Relaxed crystal structures

Cs2SeF6 (Fm-3m), relaxed in r2SCAN:
{"group": "Fm-3m", "cell": {"a": 9.107}, "sites": [["Cs", "8c", 0.25, 0.25, 0.25], ["Se", "4a", 0, 0, 0], ["F", "24e", 0.2139, 0, 0]]}

Rb2SF6 (P-3m1), relaxed in r2SCAN:
{"group": "P-3m1", "cell": {"a": 5.868, "c": 4.807}, "sites": [["Rb", "2d", "1/3", "2/3", 0.2911], ["S", "1a", 0, 0, 0], ["F", "6i", 0.1525, 0.8475, 0.7844]]}

Cs2SF6 (P4mm), relaxed in r2SCAN:
{"group": "P4mm", "cell": {"a": 5.933, "c": 5.184}, "sites": [["Cs", "2c", 0.5, 0, 0], ["S", "1b", 0.5, 0.5, 0.4675], ["F", "1a", 0, 0, 0.0024], ["F", "1b", 0.5, 0.5, 0.7872], ["F", "4d", 0.2964, 0.2964, 0.5027]]}

Cs2SF6 (Pc), relaxed in r2SCAN:
{"group": "Pc", "cell": {"a": 4.531, "b": 10.459, "c": 8.618, "beta": 109.4}, "sites": [["Cs", "2a", 0, 0.0307, 0], ["Cs", "2a", 0.4489, 0.3537, 0.7229], ["S", "2a", 0.8067, 0.3217, 0.2788], ["F", "2a", 0.0457, 0.4595, 0.3593], ["F", "2a", 0.1332, 0.2472, 0.3343], ["F", "2a", 0.3563, 0.1063, 0.7968], ["F", "2a", 0.6408, 0.1769, 0.2119], ["F", "2a", 0.8065, 0.2847, 0.4799], ["F", "2a", 0.868, 0.344, 0.0937]]}

Rb2SF6 (Pc), relaxed in r2SCAN:
{"group": "Pc", "cell": {"a": 4.378, "b": 9.918, "c": 8.23, "beta": 110.83}, "sites": [["Rb", "2a", 0, 0.0324, 0], ["Rb", "2a", 0.4642, 0.3494, 0.7218], ["S", "2a", 0.8188, 0.3224, 0.2743], ["F", "2a", 0.0698, 0.4696, 0.3494], ["F", "2a", 0.1587, 0.2433, 0.3466], ["F", "2a", 0.3505, 0.1037, 0.7985], ["F", "2a", 0.6466, 0.168, 0.2159], ["F", "2a", 0.8167, 0.2982, 0.4874], ["F", "2a", 0.8892, 0.3317, 0.0815]]}

(S4)(AsF6)2 (C2/m), relaxed in r2SCAN:
{"group": "C2/m", "cell": {"a": 13.73, "b": 9.468, "c": 6.308, "beta": 134.01}, "sites": [["S", "8j", 0.0885, 0.106, 0.0514], ["As", "4i", 0.3131, 0, 0.9296], ["F", "4i", 0.2993, 0, 0.1885], ["F", "8j", 0.4366, 0.1298, 0.1338], ["F", "4i", 0.3234, 0, 0.6719], ["F", "8j", 0.1881, 0.1297, 0.7309]]}

Rb2SF6 (C2/m), relaxed in r2SCAN:
{"group": "C2/m", "cell": {"a": 14.824, "b": 6.532, "c": 8.411, "beta": 123.58}, "sites": [["Rb", "4i", 0.168, 0, 0.1709], ["Rb", "4i", 0.4973, 0, 0.2334], ["S", "4i", 0.1433, 0, 0.6439], ["F", "4i", 0.2726, 0, 0.7628], ["F", "8j", 0.1587, 0.1895, 0.8043], ["F", "8j", 0.1514, 0.1902, 0.505], ["F", "4g", 0, 0.2467, 0]]}

Rb2SF6 (C2/m), relaxed in r2SCAN:
{"group": "C2/m", "cell": {"a": 14.739, "b": 6.458, "c": 9.192, "beta": 128.71}, "sites": [["Rb", "4i", 0.1686, 0, 0.2446], ["Rb", "4i", 0.4404, 0, 0.1515], ["S", "4i", 0.1444, 0, 0.6359], ["F", "4i", 0.2705, 0, 0.6885], ["F", "8j", 0.2008, 0.1895, 0.8074], ["F", "8j", 0.112, 0.1947, 0.4742], ["F", "4g", 0, 0.2493, 0]]}
